Relaxed structures from a DFT study of interstitial H near the interface of amorphous HfO2 on amorphous InGaZnO4

They can include metastable forms and reference structures, such as a clean host or a free molecule. Learned potentials proposed many of the starting structures, and made any amorphous part.

A periodic cell (Ga20HHf40In20O160Zn20, charge -1), relaxed in r2SCAN:
261
Lattice="11 0 0 0 11 0 0 0 26.3517" pbc="T T T"
O 7.868 1.046 0.028
O 6.044 8.362 0.084
In 1.692 9.238 0.236
O 5.152 0.031 0.423
O 4.34 5.681 0.431
H 9.602 4.865 0.514
O 3.404 8.198 0.644
Ga 1.166 4.145 0.807
In 9.552 2.187 0.886
O 9.925 5.681 0.917
Zn 5.236 1.979 0.974
O 0.098 7.88 1.097
O 7.614 9.783 1.472
Zn 6.963 7.552 1.633
O 7.092 5.462 1.753
In 4.798 9.497 1.773
O 0.702 10.254 1.782
In 1.894 0.968 1.88
O 1.678 5.443 1.936
In 9.66 9.576 1.901
O 0.745 2.749 2.019
Zn 7.272 0.589 2.057
O 3.688 2.032 2.203
O 6.626 2.409 2.314
In 3.593 6.464 2.256
Ga 0.591 6.83 2.528
O 8.708 7.58 2.486
O 9.262 0.85 2.612
Ga 8.78 5.614 2.619
O 9.216 3.72 2.683
O 5.31 7.703 2.777
O 3.17 10.356 2.805
Zn 6.107 4.163 2.905
O 1.965 7.837 3.117
O 5.876 10.761 3.361
Zn 3.159 3.271 3.51
O 4.422 4.816 3.499
Ga 1.561 9.602 3.623
Zn 4.254 0.736 3.724
O 10.445 5.995 3.708
Zn 8.142 2.476 3.833
In 0.122 3.902 3.775
O 10.416 9.347 3.948
O 1.246 0.61 4.06
O 7.78 5.99 4.457
In 10.21 0.458 4.606
In 9.161 7.731 4.641
O 1.944 4.064 4.728
In 5.783 7.282 4.766
Ga 6.846 10.426 4.869
O 6.746 3.345 4.955
O 3.659 6.885 4.957
O 7.306 8.7 5.084
O 8.161 0.748 5.205
O 3.713 1.812 5.234
O 10.237 2.667 5.191
O 2.07 9.468 5.469
In 3.66 4.927 5.658
Ga 7.302 4.85 5.846
Zn 5.395 2.249 6.027
In 2.013 0.678 6.097
Ga 3.013 8.062 6.177
O 5.915 0.18 6.284
O 5.712 5.72 6.283
O 10.97 10.815 6.509
O 9.943 7.614 6.564
O 4.782 8.52 6.725
Zn 0.426 8.88 6.846
Ga 10.666 3.126 6.937
Ga 7.747 1.075 7.075
O 8.345 4.958 7.367
O 0.087 4.836 7.455
O 1.858 7.495 7.473
Ga 4.889 10.203 7.472
O 1.017 1.989 7.628
Ga 9.765 6.156 7.63
O 6.454 2.334 7.662
O 3.292 4.552 7.654
O 3.153 10.795 7.711
O 9.202 2.248 7.756
Zn 5.61 7.026 7.753
O 8.459 10.667 8.037
Zn 1.74 5.665 8.158
In 10.394 0.479 8.463
O 7.258 7.311 8.708
In 7.797 3.544 8.91
O 0.603 9.611 8.868
O 5.765 10.465 9.043
Zn 2.035 2.332 9.192
Ga 4.218 4.58 9.322
O 4.545 6.503 9.28
In 7.594 9.25 9.259
Ga 2.396 10.055 9.262
Zn 5.505 1.44 9.425
O 10.301 6.717 9.367
O 3.947 2.707 9.586
O 3.661 8.957 10.008
O 6.099 4.525 10.055
Ga 10.923 8.386 10.098
O 7.177 2.022 10.248
O 2.443 5.434 10.166
O 2.176 0.508 10.32
O 10.07 0.996 10.449
O 9.036 4.013 10.579
In 6.364 6.64 10.567
Ga 3.183 7.193 10.558
O 9.292 9.075 10.628
Ga 9.66 5.727 10.8
O 1.343 2.789 10.982
O 1.421 7.936 11.097
O 6.508 8.809 11.105
Ga 4.943 9.884 11.105
In 8.239 0.635 11.324
O 5.12 0.705 11.336
Zn 0.642 0.628 11.558
In 3.422 1.848 11.593
Zn 6.758 3.353 11.7
Ga 1.732 4.436 11.675
O 8.206 6.455 11.652
O 0.018 5.231 11.934
O 4.574 6.78 11.916
O 3.523 3.924 12.172
In 9.862 3.209 12.396
In 8.586 8.458 12.563
O 0.314 9.971 12.58
O 4.239 9.437 12.778
O 7.918 2.162 12.877
Ga 4.495 5.241 12.89
Ga 1.068 8.337 12.974
O 8.115 10.519 13.048
O 10.784 1.571 13.224
O 6.215 4.537 13.171
O 2.676 1.024 13.349
O 10.405 7.498 13.388
Zn 5.515 8.235 13.447
O 2.022 6.69 13.459
O 1.21 3.931 13.613
Zn 7.788 5.803 13.714
O 7.22 7.632 13.861
Zn 10.235 10.73 13.919
O 9.399 4.583 13.985
Hf 0.225 5.721 14.127
Zn 3.29 10.319 14.152
Hf 1.435 2.126 14.451
Hf 7.436 0.967 14.611
O 4.27 5.502 14.729
O 1.864 8.85 14.749
O 5.669 2.248 15.046
Hf 2.999 7.112 15.264
O 4.712 8.203 15.3
Hf 5.695 4.226 15.376
O 8.976 10.875 15.405
O 0.686 0.313 15.53
O 8.446 2.352 15.715
O 7.355 5.212 15.704
O 6.1 10.82 15.706
O 2.89 2.609 15.846
O 1.656 5.638 15.84
O 0.107 2.79 15.937
O 10.206 6.008 15.92
O 3.369 10.715 16.062
Hf 9.206 4.255 16.186
Hf 4.53 1.258 16.495
Hf 10.02 1.144 16.569
Hf 5.845 9.026 16.738
Hf 1.312 9.723 16.691
O 7.525 8.041 16.905
O 2.413 7.832 17.137
O 10.816 8.247 17.124
O 5.388 4.242 17.315
Hf 0.613 6.4 17.445
Hf 1.771 3.336 17.466
O 10.894 4.325 17.656
O 10.478 10.585 17.824
O 5.099 7.374 17.879
O 5.852 1.439 18.015
O 8.32 4.582 17.964
Hf 6.753 6.077 18.109
Hf 9.045 8.734 18.115
O 9.337 1.962 18.302
O 3.474 2.253 18.253
O 2.252 10.234 18.338
O 5.106 9.882 18.504
O 7.962 10.379 18.549
O 1.032 1.956 18.646
O 2.125 5.12 18.557
Hf 3.55 8.463 18.978
Hf 5.223 3.189 19.124
O 8.124 7.154 19.169
Hf 9.827 3.764 19.296
O 10.591 6.098 19.318
Hf 9.658 0.401 19.629
Hf 2.565 0.813 19.647
Hf 6.306 0.213 19.719
O 5.845 5.258 19.668
O 1.66 7.739 19.668
O 9.978 8.895 19.967
O 6.847 2.471 20.132
O 4.562 1.229 20.349
Hf 1.388 5.736 20.369
O 8.642 4.758 20.546
O 0.504 0.148 20.602
O 4.256 7.545 20.627
O 2.989 9.881 20.594
O 0.432 4.002 20.726
O 9.68 2.183 20.769
O 4.163 3.789 20.763
O 8.096 0.153 20.908
Hf 9.262 6.679 20.89
Hf 0.805 9.092 21.014
O 2.278 1.96 21.348
O 5.983 9.872 21.403
Hf 4.67 5.669 21.56
Hf 7.534 3.49 21.71
O 0.164 7.003 21.742
Hf 0.394 2.189 21.838
O 7.899 7.805 21.837
O 2.546 5.898 21.984
Hf 4.185 9.17 22.221
Hf 4.136 2.275 22.287
O 6.516 5.16 22.256
Hf 7.888 9.761 22.374
O 2.078 8.654 22.588
O 10.059 9.539 22.56
O 4.045 0.154 22.796
O 6.161 2.377 22.837
O 8.965 5.641 22.859
O 5.092 7.32 23.061
O 4.165 4.237 23.192
O 8.681 2.895 23.274
O 0.625 0.791 23.423
Hf 1.522 6.941 23.448
O 0.394 3.361 23.512
Hf 7.204 6.708 23.511
O 8.492 0.102 23.977
O 7.207 8.752 24.079
O 3.235 2.028 24.207
Hf 9.728 4.404 24.282
Hf 10.38 10.429 24.342
O 6.097 0.31 24.54
O 3.962 9.204 24.478
Hf 7.278 1.997 24.598
O 0.052 6.045 24.604
O 2.941 6.288 24.676
Hf 4.093 0.182 24.831
O 5.869 5.77 24.884
O 0.585 8.637 24.865
Hf 1.224 2.051 24.975
Hf 4.108 4.32 25.164
O 8.396 6.371 25.226
Hf 4.552 7.373 25.332
O 5.613 2.989 25.676
O 8.332 3.621 25.666
Hf 10.057 7.324 25.812
O 9.268 9.27 25.847
Hf 7.233 10.022 25.753
O 10.736 0.916 25.853
O 2.447 3.497 26.048
O 10.859 3.52 25.994
O 2.336 0.331 26.06
Zn 7.002 4.96 26.256

A periodic cell (Ga20HHf40In20O160Zn20, charge -1), relaxed in r2SCAN:
261
Lattice="11 0 0 0 11 0 0 0 26.3517" pbc="T T T"
O 7.918 1.107 0.081
O 6.083 8.396 0.094
In 1.743 9.325 0.22
O 5.204 0.081 0.441
O 4.397 5.739 0.416
Ga 0.869 4.342 0.686
O 3.465 8.292 0.658
O 10.356 5.574 0.844
Zn 5.056 2.001 0.902
In 9.702 2.062 0.941
O 0.257 7.933 1.103
H 7.176 2.983 1.376
O 7.63 9.801 1.528
O 7.217 5.461 1.725
Zn 7.007 7.58 1.654
In 4.864 9.597 1.821
O 0.765 10.28 1.841
In 1.892 1.032 1.933
O 0.707 2.808 1.936
In 9.711 9.544 1.868
O 1.844 5.349 1.97
Zn 7.326 0.651 2.073
O 6.608 2.609 2.068
O 3.655 2.16 2.221
Ga 9.037 5.527 2.24
In 3.678 6.61 2.204
O 8.83 7.489 2.291
Ga 0.698 6.779 2.486
O 9.273 0.827 2.673
O 9.215 3.653 2.659
O 5.373 7.803 2.81
Zn 3.008 3.81 2.917
O 3.232 10.447 2.856
Zn 6.293 4.354 3.095
O 2.039 7.827 3.122
O 5.903 0.036 3.361
O 4.52 4.939 3.447
O 10.476 5.943 3.623
Ga 1.638 9.604 3.6
Zn 4.197 0.935 3.771
In 0.15 3.862 3.78
O 10.393 9.266 3.922
O 1.234 0.62 4.093
Zn 8.402 2.528 4.117
O 7.64 6.034 4.521
In 9.13 7.623 4.537
In 10.22 0.313 4.629
O 2.021 3.999 4.581
In 5.765 7.269 4.817
Ga 6.851 10.465 4.823
O 6.784 3.342 4.911
O 7.31 8.732 4.923
O 3.659 6.815 5.005
O 10.199 2.676 5.2
O 8.204 0.735 5.251
O 3.719 1.756 5.418
O 2.077 9.438 5.452
In 3.669 4.792 5.604
Ga 7.27 4.854 5.899
In 2.019 0.641 6.125
Zn 5.406 2.226 6.082
Ga 2.999 8.02 6.176
O 5.974 0.131 6.316
O 5.653 5.624 6.35
O 9.922 7.554 6.489
O 10.978 10.758 6.532
O 4.787 8.486 6.715
Zn 0.397 8.822 6.831
Ga 10.637 3.099 6.97
Ga 7.74 1.005 7.118
O 0.09 4.814 7.432
O 8.359 4.914 7.383
O 1.834 7.483 7.477
Ga 4.892 10.168 7.471
O 0.994 1.957 7.634
O 3.266 4.511 7.637
Ga 9.768 6.136 7.607
O 6.477 2.309 7.674
O 3.15 10.729 7.725
O 9.198 2.203 7.782
Zn 5.573 6.979 7.766
Zn 1.745 5.644 8.138
O 8.475 10.616 8.077
In 10.403 0.441 8.488
O 7.227 7.279 8.712
In 7.795 3.515 8.932
O 0.593 9.579 8.879
O 5.762 10.436 9.047
Zn 2.034 2.305 9.186
Ga 4.201 4.548 9.302
O 4.521 6.466 9.292
In 7.579 9.209 9.28
Ga 2.387 10.012 9.276
Zn 5.497 1.404 9.441
O 10.282 6.701 9.352
O 3.944 2.676 9.579
O 3.656 8.921 10.024
O 6.09 4.495 10.055
Ga 10.91 8.359 10.104
O 2.418 5.409 10.161
O 2.167 0.48 10.317
O 7.166 1.991 10.265
O 10.066 0.978 10.465
O 9.043 3.99 10.58
In 6.346 6.607 10.578
Ga 3.165 7.16 10.571
O 9.283 9.05 10.642
Ga 9.652 5.71 10.794
O 1.345 2.761 10.979
O 1.408 7.92 11.104
O 6.496 8.782 11.119
Ga 4.929 9.854 11.12
In 8.242 0.616 11.343
O 5.104 0.676 11.342
Zn 0.642 0.625 11.57
In 3.41 1.828 11.591
Zn 6.728 3.326 11.712
Ga 1.72 4.413 11.67
O 8.199 6.434 11.65
O 0.01 5.22 11.932
O 4.56 6.759 11.922
O 3.517 3.907 12.164
In 9.846 3.202 12.412
In 8.581 8.441 12.576
O 0.309 9.971 12.591
O 4.227 9.417 12.794
O 7.908 2.153 12.888
Ga 4.476 5.224 12.899
Ga 1.064 8.338 12.982
O 8.113 10.505 13.067
O 10.782 1.572 13.236
O 6.199 4.523 13.173
O 2.671 1.018 13.356
O 10.401 7.493 13.387
O 2.018 6.697 13.468
Zn 5.508 8.22 13.462
O 1.215 3.931 13.61
Zn 7.779 5.784 13.705
O 7.212 7.613 13.864
Zn 10.235 10.729 13.935
O 9.398 4.581 13.989
Hf 0.226 5.719 14.127
Zn 3.289 10.318 14.166
Hf 1.438 2.129 14.459
Hf 7.437 0.973 14.63
O 4.262 5.507 14.734
O 1.857 8.857 14.759
O 5.669 2.258 15.069
Hf 2.993 7.123 15.275
O 4.71 8.208 15.313
Hf 5.688 4.236 15.391
O 8.98 10.887 15.421
O 0.689 0.325 15.541
O 8.449 2.363 15.722
O 7.353 5.215 15.693
O 6.1 10.835 15.722
O 1.653 5.644 15.846
O 2.893 2.618 15.851
O 0.112 2.807 15.938
O 10.203 6.021 15.914
O 3.376 10.721 16.073
Hf 9.2 4.271 16.192
Hf 4.528 1.271 16.516
Hf 10.026 1.165 16.58
Hf 1.309 9.736 16.705
Hf 5.832 9.046 16.753
O 7.517 8.07 16.918
O 2.404 7.849 17.144
O 10.805 8.267 17.128
O 5.389 4.275 17.33
Hf 0.602 6.417 17.445
Hf 1.769 3.36 17.467
O 10.888 4.346 17.655
O 10.472 10.606 17.839
O 5.089 7.404 17.896
O 5.853 1.47 18.032
O 8.313 4.617 17.966
Hf 6.746 6.108 18.124
Hf 9.04 8.766 18.127
O 9.335 1.996 18.303
O 3.472 2.284 18.263
O 2.25 10.261 18.347
O 5.106 9.918 18.519
O 1.03 1.974 18.638
O 2.118 5.148 18.556
O 7.961 10.413 18.574
Hf 3.544 8.499 18.992
Hf 5.22 3.219 19.14
O 8.117 7.184 19.178
Hf 9.823 3.802 19.302
O 10.59 6.125 19.318
Hf 9.655 0.443 19.639
Hf 6.306 0.249 19.74
Hf 2.556 0.846 19.662
O 5.839 5.296 19.681
O 1.663 7.772 19.681
O 9.974 8.896 19.976
O 6.846 2.51 20.153
O 4.559 1.275 20.362
Hf 1.39 5.766 20.37
O 0.496 0.17 20.601
O 8.639 4.798 20.551
O 4.262 7.594 20.639
O 2.991 9.925 20.604
O 0.435 4.031 20.712
O 9.673 2.226 20.769
O 4.153 3.835 20.771
O 8.104 0.187 20.933
Hf 9.263 6.718 20.894
Hf 0.795 9.123 21.024
O 2.266 1.99 21.365
O 5.986 9.918 21.427
Hf 4.679 5.718 21.567
Hf 7.547 3.529 21.727
O 0.164 7.022 21.747
O 7.896 7.842 21.844
Hf 0.377 2.242 21.86
O 2.555 5.938 21.98
Hf 4.183 9.22 22.229
Hf 4.122 2.336 22.296
O 6.518 5.2 22.262
Hf 7.897 9.793 22.397
O 2.075 8.691 22.593
O 10.066 9.546 22.558
O 4.05 0.22 22.809
O 6.158 2.424 22.856
O 8.955 5.663 22.875
O 5.098 7.392 23.063
O 4.153 4.29 23.198
O 8.706 2.889 23.27
O 0.597 0.812 23.434
Hf 1.527 6.966 23.445
O 0.402 3.4 23.501
Hf 7.24 6.738 23.525
O 8.522 0.101 24.033
O 7.247 8.77 24.109
O 3.217 2.093 24.233
Hf 9.677 4.418 24.343
Hf 10.403 10.405 24.36
O 3.964 9.273 24.485
O 6.135 0.311 24.557
Hf 7.272 2.041 24.598
O 0.086 6.02 24.594
O 2.958 6.362 24.689
Hf 4.132 0.246 24.831
O 5.869 5.837 24.845
O 0.615 8.622 24.874
Hf 1.216 2.059 24.973
Hf 4.028 4.376 25.164
O 8.453 6.396 25.274
Hf 4.585 7.443 25.311
O 5.502 2.982 25.647
O 8.154 3.691 25.575
Hf 7.283 10.035 25.782
O 10.847 0.765 25.916
O 10.725 3.319 25.895
Hf 10.16 7.275 25.87
O 9.312 9.252 25.911
O 2.265 3.7 25.977
O 2.421 0.4 26.114
Zn 6.97 5.091 26.223

A periodic cell (Ga20HHf40In20O160Zn20, charge +1), relaxed in r2SCAN:
261
Lattice="11 0 0 0 11 0 0 0 26.3517" pbc="T T T"
O 7.923 1.109 0.106
O 6.072 8.418 0.127
In 1.737 9.34 0.217
O 4.403 5.745 0.448
O 5.22 0.101 0.475
Ga 0.889 4.346 0.694
O 3.449 8.296 0.676
Zn 5.053 2.019 0.902
In 9.694 2.08 0.929
O 10.402 5.609 0.889
O 0.233 7.967 1.115
H 7.171 2.976 1.393
Zn 6.997 7.556 1.643
O 7.662 9.799 1.551
O 7.212 5.454 1.726
In 4.859 9.588 1.812
In 1.898 1.041 1.916
In 9.72 9.517 1.861
O 0.761 10.295 1.872
O 0.719 2.817 1.96
O 1.852 5.344 2.001
Zn 7.306 0.642 2.055
O 6.61 2.614 2.097
O 3.658 2.164 2.236
Ga 9.034 5.533 2.237
In 3.662 6.622 2.208
O 8.809 7.474 2.33
Ga 0.674 6.772 2.468
O 9.233 0.923 2.73
O 9.224 3.684 2.66
O 5.367 7.795 2.821
Zn 2.996 3.811 2.912
O 3.238 10.451 2.861
Zn 6.282 4.359 3.087
O 2.011 7.822 3.128
O 5.911 0.03 3.378
O 4.516 4.915 3.501
O 10.477 5.947 3.648
Ga 1.649 9.608 3.586
Zn 4.204 0.935 3.762
In 0.141 3.873 3.778
O 10.35 9.284 3.932
O 1.242 0.637 4.109
Zn 8.393 2.488 4.051
O 7.624 6.022 4.546
In 9.118 7.616 4.537
In 10.225 0.326 4.622
O 2.011 3.987 4.591
In 5.765 7.25 4.813
Ga 6.861 10.445 4.826
O 6.8 3.312 4.917
O 3.662 6.836 4.987
O 7.295 8.71 4.952
O 10.191 2.686 5.195
O 8.213 0.702 5.276
O 3.743 1.77 5.414
O 2.084 9.451 5.44
In 3.628 4.828 5.593
Ga 7.254 4.827 5.904
In 2.031 0.638 6.114
Zn 5.442 2.174 6.066
Ga 2.996 8.031 6.164
O 5.973 0.113 6.313
O 5.63 5.592 6.343
O 9.908 7.538 6.486
O 10.982 10.749 6.523
O 4.782 8.471 6.716
Zn 0.386 8.808 6.817
Ga 10.636 3.086 6.96
Ga 7.751 0.983 7.125
O 0.077 4.8 7.433
O 8.35 4.893 7.378
O 1.818 7.46 7.433
Ga 4.893 10.152 7.47
O 1.007 1.952 7.602
O 3.259 4.511 7.608
Ga 9.756 6.122 7.605
O 6.497 2.299 7.658
O 3.151 10.716 7.708
O 9.21 2.182 7.779
Zn 5.565 6.957 7.758
Zn 1.732 5.638 8.144
O 8.479 10.597 8.083
In 10.414 0.415 8.47
O 7.216 7.265 8.692
In 7.806 3.488 8.936
O 0.594 9.555 8.853
O 5.774 10.438 9.027
Zn 2.029 2.297 9.169
Ga 4.198 4.54 9.286
O 4.514 6.446 9.276
O 10.266 6.697 9.339
In 7.566 9.193 9.272
Ga 2.383 10.004 9.269
Zn 5.496 1.397 9.451
O 3.945 2.676 9.546
O 6.103 4.481 10.018
O 3.656 8.913 9.999
O 2.398 5.411 10.127
Ga 10.899 8.358 10.098
O 2.148 0.482 10.281
O 7.177 1.961 10.26
O 10.095 0.956 10.429
O 9.033 3.985 10.581
In 6.336 6.598 10.575
Ga 3.159 7.153 10.561
O 9.271 9.053 10.618
Ga 9.638 5.709 10.791
O 1.354 2.77 10.949
O 1.404 7.922 11.082
O 6.481 8.777 11.086
Ga 4.917 9.843 11.124
O 5.06 0.67 11.311
In 8.306 0.652 11.363
Zn 0.655 0.621 11.576
In 3.39 1.842 11.58
O 8.189 6.448 11.628
Zn 6.753 3.339 11.704
Ga 1.71 4.419 11.657
O 0.003 5.222 11.915
O 4.549 6.753 11.891
O 3.512 3.924 12.129
In 9.861 3.233 12.444
In 8.588 8.456 12.572
O 0.274 9.951 12.56
O 4.221 9.41 12.792
O 7.927 2.175 12.877
Ga 4.469 5.23 12.895
Ga 1.062 8.333 12.974
O 8.05 10.507 13.026
O 6.195 4.537 13.145
O 10.78 1.565 13.201
O 2.637 1.008 13.323
O 2.017 6.694 13.445
O 10.395 7.489 13.366
Zn 5.517 8.251 13.492
O 1.192 3.922 13.589
Zn 7.768 5.793 13.719
O 7.217 7.624 13.848
O 9.393 4.602 13.987
Zn 10.289 10.724 13.963
Hf 0.225 5.726 14.132
Zn 3.282 10.324 14.163
Hf 1.436 2.128 14.467
Hf 7.425 0.972 14.621
O 4.261 5.516 14.722
O 1.85 8.86 14.74
O 5.66 2.261 15.058
Hf 2.991 7.135 15.267
O 4.711 8.217 15.322
Hf 5.678 4.238 15.398
O 8.976 10.886 15.385
O 0.675 0.32 15.519
O 8.436 2.362 15.715
O 7.349 5.209 15.682
O 6.098 10.836 15.721
O 2.887 2.622 15.842
O 1.648 5.658 15.829
O 0.097 2.8 15.927
O 10.198 6.021 15.913
O 3.359 10.736 16.063
Hf 9.194 4.271 16.198
Hf 4.531 1.27 16.517
Hf 10.007 1.164 16.573
Hf 1.308 9.738 16.713
Hf 5.842 9.047 16.768
O 7.522 8.062 16.924
O 2.404 7.857 17.135
O 10.807 8.266 17.132
O 5.384 4.277 17.331
Hf 0.603 6.416 17.444
Hf 1.769 3.357 17.475
O 10.89 4.344 17.65
O 10.476 10.61 17.829
O 5.092 7.408 17.904
O 5.857 1.473 18.033
O 8.313 4.624 17.969
Hf 6.75 6.113 18.138
Hf 9.044 8.763 18.135
O 9.337 2.001 18.297
O 3.474 2.281 18.259
O 2.251 10.262 18.35
O 5.106 9.924 18.521
O 2.119 5.146 18.551
O 7.966 10.414 18.57
O 1.032 1.978 18.652
Hf 3.55 8.499 18.997
Hf 5.219 3.218 19.142
O 8.119 7.188 19.192
Hf 9.828 3.807 19.306
O 10.595 6.12 19.322
Hf 9.661 0.446 19.636
Hf 6.311 0.253 19.741
Hf 2.561 0.846 19.668
O 5.844 5.294 19.691
O 1.671 7.769 19.682
O 9.984 8.895 19.982
O 6.845 2.507 20.158
O 4.561 1.278 20.367
Hf 1.395 5.763 20.37
O 0.498 0.173 20.61
O 8.649 4.803 20.566
O 4.271 7.599 20.648
O 2.992 9.925 20.61
O 0.441 4.029 20.722
O 9.677 2.227 20.765
O 4.159 3.835 20.779
O 8.112 0.182 20.933
Hf 9.268 6.728 20.901
Hf 0.807 9.122 21.023
O 2.272 1.987 21.377
O 5.988 9.925 21.438
Hf 4.686 5.72 21.569
Hf 7.543 3.534 21.724
O 0.174 7.025 21.752
Hf 0.381 2.239 21.856
O 7.896 7.847 21.858
O 2.563 5.935 21.984
Hf 4.187 9.22 22.232
Hf 4.125 2.337 22.3
O 6.523 5.206 22.276
Hf 7.894 9.798 22.401
O 2.083 8.691 22.601
O 10.06 9.55 22.575
O 4.053 0.222 22.824
O 6.164 2.425 22.874
O 8.963 5.68 22.895
O 5.098 7.399 23.081
O 4.159 4.29 23.207
O 8.712 2.897 23.264
O 0.604 0.816 23.45
Hf 1.541 6.961 23.439
O 0.408 3.397 23.511
Hf 7.244 6.743 23.537
O 8.52 0.12 24.049
O 7.249 8.775 24.13
O 3.231 2.099 24.258
Hf 9.692 4.416 24.331
Hf 10.406 10.414 24.358
O 3.96 9.277 24.509
O 6.138 0.318 24.583
Hf 7.29 2.037 24.592
O 0.101 6.019 24.603
O 2.966 6.359 24.708
Hf 4.139 0.248 24.838
O 5.871 5.846 24.866
O 0.619 8.633 24.882
Hf 1.224 2.072 24.976
Hf 4.036 4.382 25.168
O 8.461 6.397 25.304
Hf 4.584 7.448 25.315
O 8.19 3.672 25.593
O 5.53 3.016 25.677
Hf 7.295 10.038 25.791
O 10.858 0.782 25.939
O 10.742 3.343 25.913
Hf 10.17 7.279 25.858
O 9.318 9.26 25.92
O 2.287 3.694 26.007
O 2.432 0.4 26.143
Zn 6.968 5.05 26.217
